Relaxed structures from a DFT study of the recoil ejection of S from the surface of a monolayer of MoS2

They can include metastable forms, forms that only their symmetry keeps from distorting, and reference structures, such as a clean host or a free molecule. Many lattices were held, and may come from another functional. Learned potentials proposed many of the starting structures, and made any amorphous part.

A slab (16 Mo and 32 S atoms), relaxed in r2SCAN:
48
Lattice="12.6927 0 0 -6.3464 10.9922 0 0 0 17.1" pbc="T T F"
S 1.587 0.917 2
S 4.762 0.918 2.006
S 7.933 0.918 2.008
S 11.105 0.917 2.006
S 0 3.667 2.006
S 3.173 3.667 2.006
S 6.347 3.666 2.008
S 9.519 3.666 2.008
S -1.586 6.414 2.008
S 1.587 6.414 2.007
S 4.76 6.414 2.008
S 7.933 6.413 2.008
S -3.172 9.161 2.006
S 0 9.162 2.008
S 3.172 9.161 2.007
S 6.346 9.16 2.006
Mo 0.001 1.833 3.56
Mo 3.173 1.833 3.56
Mo 6.346 1.835 3.565
Mo 9.52 1.834 3.565
Mo -1.587 4.582 3.564
Mo 1.586 4.582 3.564
Mo 4.76 4.582 3.564
Mo 7.933 4.582 3.566
Mo -3.173 7.33 3.565
Mo 0.001 7.33 3.565
Mo 3.173 7.33 3.565
Mo 6.347 7.33 3.565
Mo -4.759 10.078 3.56
Mo -1.586 10.079 3.564
Mo 1.587 10.078 3.565
Mo 4.76 10.078 3.564
S 1.587 0.917 5.116
S 4.759 0.919 5.119
S 7.933 0.918 5.121
S 11.108 0.918 5.119
S 0 3.664 5.119
S 3.173 3.664 5.119
S 6.345 3.666 5.122
S 9.52 3.666 5.122
S -1.586 6.413 5.121
S 1.586 6.413 5.121
S 4.76 6.413 5.121
S 7.933 6.414 5.122
S -3.174 9.163 5.12
S 0 9.162 5.121
S 3.173 9.162 5.122
S 6.348 9.163 5.12
